Relaxed structures: Fm-3m K2SnCl6(100) on I4/mmm CaO2(001)

1 cell of K2SnCl6(100) on 5 of CaO2(001), with [01-1] along [120]; the film is strained by +4.8% and +4.8% in the plane and −4.5% along its normal. The learned potential PET-MAD placed the film on the substrate, for up to three pairs of terminations. DFT then relaxed up to 6 Å on each side of the interface, with the rest of the substrate held and the rest of the film rigid, and the same atoms of each slab alone.

The interface (30 Ca, 24 Cl, 8 K, 60 O and 4 Sn atoms), relaxed in r2SCAN+rVV10:
126
Lattice="3.2731 6.5462 0 -6.5462 3.2731 0 0 0 53.76" pbc="T T F"
O -3.276 3.264 7.119
O -0.002 3.264 7.119
O -3.276 6.537 7.119
O -0.003 6.537 7.119
O -3.276 9.81 7.119
Ca -1.639 1.629 7.941
Ca -4.912 4.902 7.941
Ca -1.639 4.902 7.941
Ca 1.634 4.902 7.941
Ca -1.639 8.175 7.941
O -3.273 3.267 8.628
O 0 3.267 8.628
O -3.273 6.54 8.628
O 0 6.54 8.628
O -3.273 9.813 8.628
O -1.651 1.641 10.481
O -4.924 4.914 10.481
O -1.651 4.914 10.481
O 1.622 4.914 10.481
O -1.651 8.188 10.481
Ca -3.283 3.274 11.242
Ca -0.01 3.274 11.242
Ca -3.283 6.547 11.242
Ca -0.01 6.547 11.242
Ca 3.264 6.547 11.242
O -1.637 1.637 11.978
O -4.91 4.91 11.978
O -1.637 4.91 11.978
O 1.637 4.91 11.978
O -1.637 8.183 11.978
O 0 0 13.792
O -3.273 3.273 13.792
O 0 3.273 13.792
O -3.273 6.546 13.792
O 0 6.546 13.792
Ca -1.637 1.637 14.543
Ca -4.91 4.91 14.543
Ca -1.637 4.91 14.543
Ca 1.637 4.91 14.543
Ca -1.637 8.183 14.543
O 0 0 15.295
O -3.273 3.273 15.295
O 0 3.273 15.295
O -3.273 6.546 15.295
O 0 6.546 15.295
O -1.637 1.637 17.108
O -4.91 4.91 17.108
O -1.637 4.91 17.108
O 1.637 4.91 17.108
O -1.637 8.183 17.108
Ca 0 0 17.86
Ca -3.273 3.273 17.86
Ca 0 3.273 17.86
Ca -3.273 6.546 17.86
Ca 0 6.546 17.86
O -1.637 1.637 18.612
O -4.91 4.91 18.612
O -1.637 4.91 18.612
O 1.637 4.91 18.612
O -1.637 8.183 18.612
O 0 0 20.425
O -3.273 3.273 20.425
O 0 3.273 20.425
O -3.273 6.546 20.425
O 0 6.546 20.425
Ca -4.906 4.875 21.145
Ca -1.628 1.602 21.229
Ca -1.631 4.888 21.159
Ca 1.651 4.9 21.164
Ca -1.627 8.166 21.221
O -3.251 3.246 21.916
O 0.041 3.228 21.91
O -3.279 6.494 21.913
O 0.003 6.483 21.916
O -3.253 9.779 21.92
O -1.672 1.639 23.72
O -1.636 4.917 23.731
O -1.633 8.194 23.743
O -4.921 4.899 23.812
O 1.65 4.921 23.782
Ca -0.018 3.266 24.314
Ca -3.257 6.548 24.358
Ca -3.276 3.269 24.465
Ca 0.009 6.539 24.479
Ca -3.266 9.801 24.672
O -1.619 1.641 25.221
O -1.63 4.886 25.235
O -1.622 8.148 25.245
O 1.611 4.835 25.285
O -4.878 4.943 25.316
Cl -0.182 0.174 27.528
K 1.439 2.94 27.97
Cl -2.487 7.23 29.506
Cl -4.203 3.788 29.896
Sn -3.242 9.515 29.93
Cl 0.986 5.432 29.961
Cl -0.712 2.008 30.314
Cl -1.64 4.689 32.219
K -0.062 7.815 32.198
Cl -3.104 9.177 32.315
K -4.809 6.232 32.375
Cl -0.838 2.254 34.639
Cl -3.942 3.825 34.637
Sn -1.604 4.594 34.641
Cl 0.735 5.361 34.646
Cl -2.372 6.932 34.642
Cl -3.238 9.504 36.944
K -4.878 6.227 36.998
K 0.032 7.869 36.999
Cl -1.608 4.594 37.055
Cl -0.736 2.022 39.359
Cl -4.175 3.725 39.363
Cl 0.967 5.462 39.354
Cl -2.474 7.164 39.357
Sn -3.241 9.504 39.358
K 0.033 7.855 41.633
Cl -1.58 4.609 41.724
K -4.877 6.241 41.801
Cl -3.252 9.498 41.779
Cl -0.845 2.253 44.097
Cl -3.93 3.79 44.072
Sn -1.603 4.59 44.15
Cl 0.72 5.393 44.138
Cl -2.364 6.927 44.117
K 0.03 7.89 45.899
Cl -1.639 4.564 46.584

The strained slab of Fm-3m K2SnCl6(100) alone (24 Cl, 8 K and 4 Sn atoms), relaxed in r2SCAN+rVV10:
36
Lattice="3.2731 6.5462 0 -6.5462 3.2731 0 0 0 33.6" pbc="T T F"
Cl -3.209 9.781 7.212
K -5.008 6.123 7.902
Cl -2.49 7.166 9.454
Cl 0.967 5.442 9.574
Sn -3.252 9.49 9.633
Cl -4.2 3.74 9.782
Cl -0.729 2.002 9.903
Cl -1.605 4.657 12.018
K -0.063 7.813 11.958
Cl -3.267 9.264 12.052
K -4.853 6.231 12.181
Cl -0.842 2.256 14.443
Cl -3.947 3.827 14.44
Sn -1.609 4.596 14.444
Cl 0.731 5.363 14.449
Cl -2.377 6.934 14.445
Cl -3.243 9.506 16.747
K -4.882 6.229 16.801
K 0.028 7.871 16.802
Cl -1.613 4.596 16.858
Cl -0.74 2.024 19.162
Cl -4.179 3.727 19.166
Cl 0.963 5.464 19.157
Cl -2.479 7.166 19.16
Sn -3.245 9.506 19.161
K 0.028 7.857 21.436
Cl -1.584 4.611 21.527
K -4.881 6.243 21.604
Cl -3.256 9.5 21.582
Cl -0.85 2.255 23.9
Cl -3.935 3.792 23.876
Cl 0.716 5.395 23.941
Cl -2.368 6.929 23.921
Sn -1.608 4.593 23.953
K 0.025 7.892 25.702
Cl -1.644 4.566 26.387
